Relaxed structures from a DFT study of these cases:
- the reaction La(acac)2* + Hacac(g) → La(acac)3* + H* (on O) at a top La atom (originally bonded to 6 O) on bare hexagonal La2O3(0001)
- the reaction La(acac)3* + 3 H* (on O) → La vacancy holding 3 H + La(acac)3(g) at a top La atom (originally bonded to 6 O) on bare hexagonal La2O3(0001)
- the reaction La* + 3 Hacac(g) → La vacancy holding 3 H + La(acac)3(g) at a top La atom (originally bonded to 6 O) on bare hexagonal La2O3(0001)
- the etch reaction 1/2 La2O3(s) + 3 Hacac(g) → La(acac)3(g) + 1.5 H2O(g) of bulk La2O3 (P-3m1)
- a top La atom (originally bonded to 6 O) carrying 2 acac (the surface has 2 H on its O atoms) on bare hexagonal La2O3(0001)
- a top La atom (originally bonded to 6 O) carrying 3 acac (the surface has 3 H on its O atoms) on bare hexagonal La2O3(0001)

They can include metastable forms and reference structures, such as a clean host or a free molecule. Learned potentials proposed many of the starting structures, and made any amorphous part.

A slab (C15H24La36O60), relaxed in r2SCAN+rVV10 with the first 45 atoms held:
135
Lattice="11.7859 0 0 -5.893 10.2069 0 0 0 30" pbc="T T F"
O 1.963 1.134 6
O 5.891 1.134 6
O 9.82 1.134 6
O -0.001 4.536 6
O 3.927 4.536 6
O 7.856 4.536 6
O -1.966 7.938 6
O 1.963 7.938 6
O 5.891 7.938 6
La -0.001 2.267 6.603
La 3.928 2.267 6.603
La 7.856 2.267 6.603
La -1.965 5.67 6.603
La 1.963 5.67 6.603
La 5.892 5.67 6.603
La -3.93 9.072 6.603
La -0.001 9.072 6.603
La 3.928 9.072 6.603
O 3.926 0 8.106
O 7.855 0 8.106
O 11.784 0 8.106
O 1.962 3.402 8.106
O 5.891 3.402 8.106
O 9.819 3.402 8.106
O -0.002 6.805 8.106
O 3.926 6.805 8.106
O 7.855 6.805 8.106
La 1.96 1.131 9.585
La 5.888 1.131 9.585
La 9.817 1.131 9.585
La -0.005 4.533 9.585
La 3.924 4.533 9.585
La 7.853 4.533 9.585
La -1.969 7.936 9.585
La 1.96 7.936 9.585
La 5.888 7.936 9.585
O -0.004 2.265 10.241
O 3.924 2.265 10.241
O 7.853 2.265 10.241
O -1.968 5.668 10.241
O 1.96 5.668 10.241
O 5.889 5.668 10.241
O -3.933 9.07 10.241
O -0.004 9.07 10.241
O 3.924 9.07 10.241
O 1.971 1.141 11.95
O 5.848 1.126 12.038
O 9.839 1.11 12.023
O 0.011 4.537 12.059
O 3.885 4.519 12.087
O 7.882 4.514 12.074
O -1.944 7.971 12.065
O 5.872 7.957 12.096
O 1.954 7.914 12.298
La 0.026 2.226 12.704
La 3.888 2.233 12.707
La 7.847 2.232 12.651
La 5.917 5.648 12.692
La -1.982 5.698 12.673
La -3.925 9.12 12.704
La 1.945 5.599 12.76
La -0.04 9.136 12.808
La 3.949 9.128 12.786
O 3.708 0.144 14.144
O 0.234 0.143 14.222
O 7.899 0.536 14.255
O 1.755 3.152 14.293
O 5.999 3.343 14.329
O -1.873 3.303 14.441
O -3.899 6.767 14.368
O -0.706 6.335 14.504
O 4.745 6.278 14.555
O 1.98 5.829 15.207
O 3.852 8.897 15.212
O 0.086 8.992 15.233
La 7.89 4.386 15.52
La 2.058 1.062 15.719
La 0.051 4.511 15.68
La 5.981 7.918 15.738
La 9.669 1.044 15.773
La 5.941 1.189 15.764
La -1.921 7.892 15.849
La 3.924 4.576 15.866
La 1.953 7.956 16.044
O 3.968 2.31 16.333
O -3.858 9.031 16.418
O 7.842 2.374 16.531
O -0.064 2.18 16.759
O -2.105 5.457 16.888
O 6.168 5.538 16.923
O 1.837 4.316 17.626
O 5.075 9.539 17.585
O -1.123 9.818 17.59
H -0.079 2.258 17.717
O 3.525 6.575 17.678
O 0.026 7.231 17.687
O 2.308 9.973 17.679
H -2.2 5.396 17.843
H 6.289 5.4 17.867
C 5.065 10.055 18.729
C 8.514 0.355 18.764
C 2.307 4.128 18.778
C 3.809 6.118 18.824
C -1.363 9.597 18.801
H 6.809 1.597 18.928
C -0.451 7.272 18.866
H -4.61 9.852 18.884
H 3.958 1.429 19.032
H 1.705 2.11 19.022
H 5.585 7.245 19.126
H -0.429 5.167 19.188
C 9.818 0.473 19.278
C 3.335 4.902 19.35
C -1.171 8.339 19.419
C 4.029 0.533 19.649
C 7.386 0.926 19.569
C 1.691 3.031 19.604
C -5.464 9.963 19.556
C -0.184 6.076 19.742
C 4.698 6.959 19.695
H 0.643 3.277 19.804
H 6.738 0.102 19.874
H 4.17 7.887 19.936
H 0.888 6.026 19.957
H 3.051 0.287 20.065
H 0.547 0.609 20.223
H 9.925 0.958 20.24
H 6.28 9.068 20.182
H 3.672 4.626 20.34
H 4.695 0.719 20.494
H 7.725 1.467 20.452
H -1.484 8.243 20.451
H 2.202 2.863 20.551
H 4.99 6.459 20.617
H -0.737 6.102 20.679

A slab (C15H24La36O60), relaxed in r2SCAN+rVV10 with the first 45 atoms held:
135
Lattice="11.7859 0 0 -5.893 10.2069 0 0 0 30" pbc="T T F"
O 1.963 1.134 6
O 5.891 1.134 6
O 9.82 1.134 6
O -0.001 4.536 6
O 3.927 4.536 6
O 7.856 4.536 6
O -1.966 7.938 6
O 1.963 7.938 6
O 5.891 7.938 6
La -0.001 2.267 6.603
La 3.928 2.267 6.603
La 7.856 2.267 6.603
La -1.965 5.67 6.603
La 1.963 5.67 6.603
La 5.892 5.67 6.603
La -3.93 9.072 6.603
La -0.001 9.072 6.603
La 3.928 9.072 6.603
O 3.926 0 8.106
O 7.855 0 8.106
O 11.784 0 8.106
O 1.962 3.402 8.106
O 5.891 3.402 8.106
O 9.819 3.402 8.106
O -0.002 6.805 8.106
O 3.926 6.805 8.106
O 7.855 6.805 8.106
La 1.96 1.131 9.585
La 5.888 1.131 9.585
La 9.817 1.131 9.585
La -0.005 4.533 9.585
La 3.924 4.533 9.585
La 7.853 4.533 9.585
La -1.969 7.936 9.585
La 1.96 7.936 9.585
La 5.888 7.936 9.585
O -0.004 2.265 10.241
O 3.924 2.265 10.241
O 7.853 2.265 10.241
O -1.968 5.668 10.241
O 1.96 5.668 10.241
O 5.889 5.668 10.241
O -3.933 9.07 10.241
O -0.004 9.07 10.241
O 3.924 9.07 10.241
O 1.972 1.14 11.951
O 5.841 1.123 12.041
O 9.831 1.116 12.028
O 0.019 4.537 12.041
O 3.895 4.515 12.104
O 7.884 4.517 12.086
O -1.944 7.965 12.057
O 5.863 7.959 12.077
O 1.962 7.92 12.309
La 0.026 2.238 12.71
La 3.88 2.221 12.71
La 7.836 2.232 12.651
La -1.964 5.691 12.67
La 5.924 5.661 12.689
La -3.936 9.11 12.701
La 1.943 5.6 12.758
La -0.042 9.127 12.808
La 3.957 9.136 12.791
O 3.662 0.054 14.151
O 0.198 0.195 14.214
O 7.872 0.552 14.267
O 1.817 3.156 14.283
O 5.968 3.388 14.347
O -1.864 3.297 14.426
O -3.825 6.8 14.364
O -0.643 6.337 14.477
O 4.804 6.316 14.569
O 2.074 5.826 15.191
O 3.84 8.947 15.229
O 0.071 8.955 15.234
La 7.909 4.398 15.497
La 2.037 1.061 15.711
La 9.705 1.106 15.74
La 0.112 4.592 15.735
La 6.003 1.122 15.834
La 4 4.481 15.768
La -2.016 7.919 15.751
La 5.888 7.914 15.854
La 1.956 7.95 16.033
O 4.011 2.209 16.313
O 7.913 2.406 16.527
O -3.933 9.043 16.45
O -0.031 2.288 16.764
O -2.139 5.55 16.862
O 6.15 5.453 16.92
O 2.098 4.294 17.551
O -1.094 9.616 17.63
O 5.026 9.801 17.623
O 1.727 10.009 17.634
H -0.078 2.107 17.707
O 0.445 6.528 17.668
O 3.918 7.167 17.656
H -2.189 5.404 17.811
H 6.329 5.362 17.86
C 7.339 0.373 18.742
C 1.706 4.096 18.728
H 8.974 1.706 18.825
H 2.901 2.341 18.846
C 0.202 6.071 18.826
C 4.454 7.166 18.805
C 5.425 9.473 18.769
C -0.999 10.045 18.805
H 1.103 0.66 19.002
H 4.435 5.056 19.095
H -1.55 7.23 19.196
H -3.022 9.471 19.165
C 6.064 0.441 19.32
C 0.691 4.857 19.341
C 5.241 8.2 19.342
C 8.483 0.991 19.493
C 2.413 3.036 19.531
C 0.241 0.321 19.578
H -0.424 1.177 19.721
C 4.214 5.958 19.669
C -0.645 6.926 19.726
C -2.184 9.884 19.727
H 9.198 0.208 19.752
H 3.151 5.919 19.923
H -0.091 7.844 19.946
H 3.194 3.5 20.139
H 3.431 0.635 20.168
H 1.737 2.52 20.213
H 5.996 0.89 20.304
H 5.649 8.041 20.332
H 8.164 1.504 20.399
H 0.406 4.592 20.352
H 4.802 5.966 20.586
H -1.935 9.218 20.556
H -5.309 10.176 20.551
H -0.908 6.433 20.661

A slab (C15H24La36O60), relaxed in r2SCAN+rVV10 with the first 45 atoms held:
135
Lattice="11.7859 0 0 -5.893 10.2069 0 0 0 30" pbc="T T F"
O 1.963 1.134 6
O 5.891 1.134 6
O 9.82 1.134 6
O -0.001 4.536 6
O 3.927 4.536 6
O 7.856 4.536 6
O -1.966 7.938 6
O 1.963 7.938 6
O 5.891 7.938 6
La -0.001 2.267 6.603
La 3.928 2.267 6.603
La 7.856 2.267 6.603
La -1.965 5.67 6.603
La 1.963 5.67 6.603
La 5.892 5.67 6.603
La -3.93 9.072 6.603
La -0.001 9.072 6.603
La 3.928 9.072 6.603
O 3.926 0 8.106
O 7.855 0 8.106
O 11.784 0 8.106
O 1.962 3.402 8.106
O 5.891 3.402 8.106
O 9.819 3.402 8.106
O -0.002 6.805 8.106
O 3.926 6.805 8.106
O 7.855 6.805 8.106
La 1.96 1.131 9.585
La 5.888 1.131 9.585
La 9.817 1.131 9.585
La -0.005 4.533 9.585
La 3.924 4.533 9.585
La 7.853 4.533 9.585
La -1.969 7.936 9.585
La 1.96 7.936 9.585
La 5.888 7.936 9.585
O -0.004 2.265 10.241
O 3.924 2.265 10.241
O 7.853 2.265 10.241
O -1.968 5.668 10.241
O 1.96 5.668 10.241
O 5.889 5.668 10.241
O -3.933 9.07 10.241
O -0.004 9.07 10.241
O 3.924 9.07 10.241
O 1.961 1.094 11.964
O 0.033 4.54 12.034
O 5.889 1.093 12.055
O 9.812 1.091 12.068
O 3.891 4.55 12.052
O 7.85 4.501 12.05
O -1.994 7.991 12.075
O 5.914 8.001 12.064
O 1.963 7.959 12.278
La 0.031 2.269 12.693
La 3.898 2.269 12.7
La 7.844 2.263 12.66
La -1.976 5.661 12.672
La 5.901 5.68 12.677
La -3.934 9.114 12.701
La 1.953 5.634 12.798
La -0.06 9.075 12.775
La 3.98 9.065 12.794
O 1.979 3.077 14.241
O 3.793 0.309 14.274
O 0.098 0.362 14.29
O -0.528 6.465 14.288
O 4.471 6.547 14.284
O 7.892 6.675 14.269
O -1.822 3.33 14.419
O 5.735 3.354 14.402
O 7.839 0.863 14.515
O 0.118 8.99 15.203
O 1.981 5.809 15.25
O 3.763 9.06 15.26
La 1.98 1.068 15.654
La 9.836 1.143 15.683
La 7.846 4.612 15.669
La 4.01 4.653 15.737
La -2.008 7.823 15.736
La 5.911 1.052 15.754
La -0.066 4.696 15.793
La 5.809 7.846 15.852
La 1.944 7.932 16.069
O -4.005 8.995 16.142
O -2.12 5.64 16.562
O 6.006 5.59 16.565
O 0.029 2.338 16.783
O 3.977 2.315 16.783
O 7.9 2.422 16.91
O -1.387 9.697 17.475
O 2.084 4.421 17.64
H -0.053 2.201 17.731
H 3.844 2.434 17.727
O 0.314 6.665 17.669
O 3.899 7.201 17.654
O 1.387 9.92 17.738
O 4.998 9.881 17.728
H 7.853 2.502 17.867
C -1.396 10.034 18.687
H -3.529 10.052 18.719
C 1.565 4.206 18.762
H 4.843 5.069 18.844
C -0.057 6.116 18.754
C 4.489 7.146 18.783
C 6.962 0.068 18.913
H -2.029 6.83 18.857
C 5.203 9.546 18.921
H 2.001 2.143 19.033
C 0.483 4.935 19.293
C 5.647 0.233 19.389
H 8.799 1.007 19.431
C 5.132 8.223 19.407
C -2.707 9.93 19.426
H -0.543 1.404 19.537
C 4.445 5.836 19.514
C -1.156 6.793 19.515
C 2.131 3.074 19.589
H 3.206 3.222 19.725
H 3.406 5.596 19.742
H -0.842 7.813 19.744
H -2.808 8.924 19.841
C 8.095 0.3 19.875
C 11.445 0.41 19.937
H 2.748 9.567 20.005
H 0.717 0.346 20.198
H 3.117 0.435 20.249
H 0.085 4.61 20.245
H 5.526 0.531 20.423
H 5.027 5.851 20.435
H -1.419 6.275 20.436
H 5.482 8.058 20.419
H 1.659 2.969 20.565
H 7.767 0.666 20.846
H 10.877 0.277 20.859

A slab (C15H24La36O60), relaxed in r2SCAN+rVV10 with the first 45 atoms held:
135
Lattice="11.7859 0 0 -5.893 10.2069 0 0 0 30" pbc="T T F"
O 1.963 1.134 6
O 5.891 1.134 6
O 9.82 1.134 6
O -0.001 4.536 6
O 3.927 4.536 6
O 7.856 4.536 6
O -1.966 7.938 6
O 1.963 7.938 6
O 5.891 7.938 6
La -0.001 2.267 6.603
La 3.928 2.267 6.603
La 7.856 2.267 6.603
La -1.965 5.67 6.603
La 1.963 5.67 6.603
La 5.892 5.67 6.603
La -3.93 9.072 6.603
La -0.001 9.072 6.603
La 3.928 9.072 6.603
O 3.926 0 8.106
O 7.855 0 8.106
O 11.784 0 8.106
O 1.962 3.402 8.106
O 5.891 3.402 8.106
O 9.819 3.402 8.106
O -0.002 6.805 8.106
O 3.926 6.805 8.106
O 7.855 6.805 8.106
La 1.96 1.131 9.585
La 5.888 1.131 9.585
La 9.817 1.131 9.585
La -0.005 4.533 9.585
La 3.924 4.533 9.585
La 7.853 4.533 9.585
La -1.969 7.936 9.585
La 1.96 7.936 9.585
La 5.888 7.936 9.585
O -0.004 2.265 10.241
O 3.924 2.265 10.241
O 7.853 2.265 10.241
O -1.968 5.668 10.241
O 1.96 5.668 10.241
O 5.889 5.668 10.241
O -3.933 9.07 10.241
O -0.004 9.07 10.241
O 3.924 9.07 10.241
O 1.961 1.096 11.988
O 5.887 1.108 12.001
O 9.835 1.122 12.018
O 0.035 4.527 12.023
O 7.841 4.471 11.975
O 3.877 4.574 12.114
O -1.989 7.994 12.164
O 5.896 8.005 12.174
O 1.984 7.94 12.259
La 7.839 2.242 12.643
La 0.027 2.263 12.682
La 3.918 2.25 12.686
La -2.01 5.625 12.673
La 5.951 5.653 12.704
La 1.906 5.647 12.761
La -3.929 9.124 12.78
La -0.008 9.122 12.79
La 3.933 9.156 12.8
O 7.878 0.455 14.191
O 3.911 0.435 14.274
O 0.051 0.475 14.284
O 7.922 6.348 14.283
O -0.5 6.35 14.294
O 2.041 3.079 14.383
O -1.905 3.308 14.379
O 5.78 3.291 14.379
O 4.693 6.34 14.543
O 2.04 5.827 15.236
O 0.115 8.876 15.234
O 3.896 8.978 15.353
O -3.922 8.898 15.496
La 9.754 1.153 15.643
La 3.914 4.446 15.618
La 1.957 1.014 15.68
La 5.984 1.018 15.708
La -1.931 7.692 15.698
La 7.941 4.417 15.75
La 0 4.647 15.796
La 5.843 7.809 15.875
La 1.98 7.93 16.089
O 7.883 2.243 16.491
O -2.044 5.539 16.623
O 3.998 2.166 16.803
O -0.057 2.324 16.77
O 5.961 5.447 16.968
O -1.389 9.48 17.543
O 2.221 4.385 17.643
H 4.122 2.281 17.75
H -0.085 2.395 17.729
O 0.417 6.535 17.682
O 6.042 9.73 17.714
O 1.476 9.866 17.745
H 5.855 5.47 17.923
O 4.08 7.557 17.859
C -1.339 9.943 18.712
C 7.007 0.304 18.779
H 8.356 1.887 18.783
C 1.813 4.234 18.822
C 0.046 5.979 18.764
H -1.921 6.707 18.876
C 5.675 9.845 18.917
H -3.462 9.939 18.895
C 4.04 7.951 19.064
H 0.999 1.401 19.173
C 5.692 0.342 19.285
H 2.915 2.461 19.334
C 0.635 4.828 19.319
C 8.065 1.096 19.487
C -1.048 6.654 19.533
C -2.593 9.841 19.544
C 4.85 8.951 19.621
H 8.935 0.461 19.663
C 0.185 0.886 19.677
H -0.673 1.565 19.739
H 2.013 7.812 19.674
C 2.676 3.433 19.77
H 2.881 6.293 19.755
H -0.727 7.671 19.77
H 3.624 3.963 19.903
C 2.973 7.36 19.945
H -2.645 8.842 19.986
H 5.556 0.833 20.241
H 0.301 4.535 20.305
H 3.263 0.361 20.356
H 7.723 1.537 20.422
H -1.311 6.128 20.45
H 0.484 0.654 20.7
H 2.216 3.285 20.746
H 4.675 9.184 20.664
H 3.151 7.541 21.004

A slab (C15H24La36O60), relaxed in r2SCAN+rVV10 with the first 45 atoms held:
135
Lattice="11.7859 0 0 -5.893 10.2069 0 0 0 30" pbc="T T F"
O 1.963 1.134 6
O 5.891 1.134 6
O 9.82 1.134 6
O -0.001 4.536 6
O 3.927 4.536 6
O 7.856 4.536 6
O -1.966 7.938 6
O 1.963 7.938 6
O 5.891 7.938 6
La -0.001 2.267 6.603
La 3.928 2.267 6.603
La 7.856 2.267 6.603
La -1.965 5.67 6.603
La 1.963 5.67 6.603
La 5.892 5.67 6.603
La -3.93 9.072 6.603
La -0.001 9.072 6.603
La 3.928 9.072 6.603
O 3.926 0 8.106
O 7.855 0 8.106
O 11.784 0 8.106
O 1.962 3.402 8.106
O 5.891 3.402 8.106
O 9.819 3.402 8.106
O -0.002 6.805 8.106
O 3.926 6.805 8.106
O 7.855 6.805 8.106
La 1.96 1.131 9.585
La 5.888 1.131 9.585
La 9.817 1.131 9.585
La -0.005 4.533 9.585
La 3.924 4.533 9.585
La 7.853 4.533 9.585
La -1.969 7.936 9.585
La 1.96 7.936 9.585
La 5.888 7.936 9.585
O -0.004 2.265 10.241
O 3.924 2.265 10.241
O 7.853 2.265 10.241
O -1.968 5.668 10.241
O 1.96 5.668 10.241
O 5.889 5.668 10.241
O -3.933 9.07 10.241
O -0.004 9.07 10.241
O 3.924 9.07 10.241
O 1.951 1.08 11.989
O 9.764 1.127 11.984
O 3.845 4.585 11.996
O 5.973 1.132 12.127
O 7.857 4.463 12.072
O -0.002 4.631 12.104
O 1.927 7.927 12.133
O 5.984 7.915 12.055
O -1.956 7.919 12.339
La 0.003 2.236 12.662
La 3.889 2.284 12.679
La 7.921 2.267 12.733
La -2.025 5.595 12.747
La 5.853 5.623 12.738
La 1.977 5.671 12.7
La 4.039 9.067 12.724
La -3.982 9.142 12.829
La -0.002 9.136 12.76
O 11.61 0.265 14.073
O 3.929 0.399 14.234
O -1.692 3.234 14.183
O 5.334 3.486 14.232
O 1.932 3.176 14.331
O 7.454 6.311 14.406
O 4.391 6.823 14.511
O 2.742 9.744 14.54
O -1.557 5.885 15.136
O 1.639 5.984 15.092
O 0.097 8.922 15.166
O 7.724 2.282 15.297
O -4.032 8.976 15.407
La 9.894 1.235 15.615
La 5.685 1.279 15.677
La 0.055 4.303 15.728
La 3.753 4.503 15.697
La 2.03 1.12 15.773
La 8.198 4.534 15.792
La 6.103 7.498 15.934
La -1.948 8.02 15.888
La 2.091 8.056 15.936
O 0.116 2.037 16.591
O 3.912 2.382 16.576
O 5.976 4.988 16.786
O 4.407 9.256 17.177
O -2.002 3.671 17.303
O -3.619 6.761 17.324
O 7.628 0.134 17.404
O 1.771 4.544 17.588
O 3.728 6.503 17.624
O -2.175 9.886 17.597
H 5.977 5.012 17.747
H -1.395 3.102 17.791
O -0.153 7.804 17.781
H -3.371 6.495 18.214
C 4.559 9.908 18.268
H 0.515 0.633 18.42
C 8.153 0.738 18.38
H 6.536 9.079 18.595
H 6.336 1.846 18.733
H 7.85 2.802 18.72
H 3.571 1.933 18.811
C 2.064 4.397 18.803
C 3.911 6.047 18.799
C -1.788 10.102 18.791
C 9.464 0.495 18.864
C -0.023 8.32 18.93
C 5.939 9.953 18.864
C 7.385 1.858 19.032
H 0.754 2.749 19.068
H 5.89 6.84 19.085
H 2.062 8.101 19.303
C 3.194 4.998 19.39
C 3.484 1.072 19.486
C -0.812 9.355 19.464
H 2.419 0.881 19.634
C 1.105 3.606 19.649
C 4.955 6.737 19.644
H 9.767 1.065 19.734
H 0.229 4.233 19.849
H 1.101 6.72 19.795
C 1.116 7.809 19.773
H 4.61 7.748 19.877
H 5.926 10.072 19.948
H 7.448 1.806 20.12
H 3.418 4.756 20.421
H 3.941 1.288 20.452
H -0.575 9.672 20.472
H 1.534 3.291 20.599
H 5.154 6.212 20.578
H 1.106 8.202 20.789

A slab (C15H24La36O60), relaxed in r2SCAN+rVV10 with the first 45 atoms held:
135
Lattice="11.7859 0 0 -5.893 10.2069 0 0 0 30" pbc="T T F"
O 1.963 1.134 6
O 5.891 1.134 6
O 9.82 1.134 6
O -0.001 4.536 6
O 3.927 4.536 6
O 7.856 4.536 6
O -1.966 7.938 6
O 1.963 7.938 6
O 5.891 7.938 6
La -0.001 2.267 6.603
La 3.928 2.267 6.603
La 7.856 2.267 6.603
La -1.965 5.67 6.603
La 1.963 5.67 6.603
La 5.892 5.67 6.603
La -3.93 9.072 6.603
La -0.001 9.072 6.603
La 3.928 9.072 6.603
O 3.926 0 8.106
O 7.855 0 8.106
O 11.784 0 8.106
O 1.962 3.402 8.106
O 5.891 3.402 8.106
O 9.819 3.402 8.106
O -0.002 6.805 8.106
O 3.926 6.805 8.106
O 7.855 6.805 8.106
La 1.96 1.131 9.585
La 5.888 1.131 9.585
La 9.817 1.131 9.585
La -0.005 4.533 9.585
La 3.924 4.533 9.585
La 7.853 4.533 9.585
La -1.969 7.936 9.585
La 1.96 7.936 9.585
La 5.888 7.936 9.585
O -0.004 2.265 10.241
O 3.924 2.265 10.241
O 7.853 2.265 10.241
O -1.968 5.668 10.241
O 1.96 5.668 10.241
O 5.889 5.668 10.241
O -3.933 9.07 10.241
O -0.004 9.07 10.241
O 3.924 9.07 10.241
O 1.948 1.057 12.028
O 5.912 1.123 11.969
O 0.067 4.601 11.966
O -2.037 7.948 12.027
O 9.717 1.126 12.137
O 7.877 4.459 12.091
O 3.936 4.628 12.104
O 2 7.929 12.162
O 5.876 7.924 12.252
La 3.921 2.247 12.663
La 7.754 2.246 12.748
La 0.004 2.316 12.688
La 1.946 5.645 12.696
La -1.925 5.658 12.7
La -0.097 9.093 12.741
La 3.937 9.12 12.738
La 5.976 5.596 12.757
La -3.894 9.082 12.798
O 4.032 0.232 14.142
O 1.966 3.18 14.244
O 5.637 3.186 14.155
O -1.387 3.617 14.248
O -0.105 0.479 14.264
O -3.547 6.502 14.269
O -0.342 6.983 14.464
O 1.315 9.908 14.494
O 2.239 5.946 15.084
O 5.586 5.864 15.108
O 3.863 8.768 15.189
O 8.075 2.303 15.31
La 2.013 1.152 15.556
O -3.993 9.041 15.555
La 9.909 1.021 15.668
La 5.867 1.354 15.725
La 0.056 4.656 15.723
La 3.906 4.392 15.782
La 7.808 4.589 15.77
La 1.76 8.044 15.814
La -2.189 7.601 15.868
La 5.866 7.889 16.062
O 3.791 2.146 16.505
O -1.955 5.378 16.598
O -0.048 2.297 16.741
O 6.161 3.569 17.21
O -0.596 9.397 17.176
O 7.547 6.777 17.398
O 8.21 0.094 17.497
O 1.986 4.33 17.578
O 4.013 6.428 17.6
O 0.377 6.805 17.606
H 0.078 2.338 17.693
O 5.177 9.817 17.705
H 5.686 3.625 18.044
H 8.088 6.354 18.072
C -1.164 9.199 18.304
H 4.118 1.052 18.463
H -3.07 10.075 18.493
C -0.355 6.858 18.632
C 8.39 0.442 18.706
C 2.491 4.091 18.707
H 6.666 1.685 18.845
C 4.158 5.979 18.777
C 3.84 0.072 18.853
H 2.056 2.044 18.862
H -0.796 4.81 18.877
C 4.944 10.097 18.916
C -1.1 7.995 19.011
H 6.002 6.948 19.189
C 3.542 4.818 19.293
C 9.61 0.37 19.405
C 7.19 0.949 19.46
C 1.914 2.933 19.479
C -0.441 5.636 19.499
H 6.511 0.114 19.647
H 0.841 3.081 19.624
H -5.035 9.149 19.554
C 5.054 6.754 19.7
H 3.803 0.057 19.943
H 0.762 0.661 19.931
H 0.559 5.395 19.865
H 4.574 7.714 19.905
H -1.676 7.931 19.925
C -5.704 9.939 19.895
H 3.835 4.524 20.293
H -1.116 5.768 20.343
H 7.458 1.401 20.414
H 2.387 2.774 20.448
H 9.582 0.645 20.452
H 5.236 6.245 20.645
H 5.734 9.724 20.906

A slab (C15H24La36O60), relaxed in r2SCAN+rVV10 with the first 45 atoms held:
135
Lattice="11.7859 0 0 -5.893 10.2069 0 0 0 30" pbc="T T F"
O 1.963 1.134 6
O 5.891 1.134 6
O 9.82 1.134 6
O -0.001 4.536 6
O 3.927 4.536 6
O 7.856 4.536 6
O -1.966 7.938 6
O 1.963 7.938 6
O 5.891 7.938 6
La -0.001 2.267 6.603
La 3.928 2.267 6.603
La 7.856 2.267 6.603
La -1.965 5.67 6.603
La 1.963 5.67 6.603
La 5.892 5.67 6.603
La -3.93 9.072 6.603
La -0.001 9.072 6.603
La 3.928 9.072 6.603
O 3.926 0 8.106
O 7.855 0 8.106
O 11.784 0 8.106
O 1.962 3.402 8.106
O 5.891 3.402 8.106
O 9.819 3.402 8.106
O -0.002 6.805 8.106
O 3.926 6.805 8.106
O 7.855 6.805 8.106
La 1.96 1.131 9.585
La 5.888 1.131 9.585
La 9.817 1.131 9.585
La -0.005 4.533 9.585
La 3.924 4.533 9.585
La 7.853 4.533 9.585
La -1.969 7.936 9.585
La 1.96 7.936 9.585
La 5.888 7.936 9.585
O -0.004 2.265 10.241
O 3.924 2.265 10.241
O 7.853 2.265 10.241
O -1.968 5.668 10.241
O 1.96 5.668 10.241
O 5.889 5.668 10.241
O -3.933 9.07 10.241
O -0.004 9.07 10.241
O 3.924 9.07 10.241
O 1.948 1.055 12.028
O 5.912 1.123 11.968
O 0.066 4.6 11.967
O -2.036 7.949 12.027
O 9.717 1.126 12.137
O 7.876 4.459 12.09
O 3.936 4.628 12.103
O 2 7.929 12.159
O 5.877 7.924 12.252
La 3.92 2.246 12.662
La 7.755 2.246 12.748
La 0.004 2.315 12.688
La 1.946 5.644 12.696
La -1.925 5.659 12.701
La -0.096 9.094 12.74
La 3.936 9.119 12.738
La 5.975 5.595 12.756
La -3.893 9.08 12.798
O 4.033 0.232 14.144
O 1.966 3.179 14.243
O 5.635 3.184 14.156
O -1.387 3.614 14.249
O -0.105 0.479 14.264
O -3.548 6.507 14.267
O -0.342 6.985 14.461
O 1.319 9.908 14.49
O 2.239 5.945 15.083
O 5.586 5.864 15.107
O 3.863 8.767 15.187
O 8.074 2.305 15.31
La 2.012 1.152 15.558
O -3.992 9.043 15.557
La 9.907 1.022 15.665
La 5.865 1.353 15.724
La 0.055 4.655 15.724
La 3.907 4.391 15.782
La 7.807 4.592 15.772
La 1.761 8.043 15.814
La -2.187 7.603 15.869
La 5.867 7.891 16.06
O 3.79 2.146 16.507
O -1.954 5.38 16.594
O -0.049 2.296 16.742
O 6.159 3.57 17.207
O -0.597 9.4 17.178
O 7.547 6.777 17.397
O 8.206 0.095 17.494
O 1.984 4.331 17.577
O 4.011 6.43 17.601
O 0.372 6.805 17.604
H 0.075 2.335 17.694
O 5.173 9.815 17.703
H 5.684 3.624 18.042
H 8.088 6.357 18.073
C -1.165 9.201 18.306
H 4.117 1.054 18.465
H -3.071 10.076 18.505
C -0.358 6.858 18.63
C 8.387 0.445 18.703
C 2.491 4.09 18.705
H 6.658 1.683 18.837
C 4.157 5.979 18.776
C 3.842 0.074 18.858
H 2.056 2.043 18.862
H -0.798 4.809 18.873
C 4.939 10.098 18.915
C -1.102 7.995 19.011
H 6.001 6.948 19.189
C 3.542 4.816 19.291
C 9.606 0.371 19.402
C 7.187 0.953 19.456
C 1.913 2.933 19.478
C -0.444 5.635 19.496
H 0.839 3.081 19.622
H -5.04 9.148 19.553
H 6.511 0.117 19.652
C 5.054 6.753 19.7
H 3.812 0.061 19.949
H 0.758 0.661 19.928
H 0.555 5.395 19.862
H 4.573 7.712 19.907
H -1.678 7.931 19.925
C -5.708 9.939 19.894
H 3.837 4.52 20.29
H -1.12 5.765 20.34
H 9.577 0.647 20.449
H 7.455 1.414 20.405
H 2.385 2.774 20.447
H 5.236 6.242 20.644
H 5.731 9.726 20.905
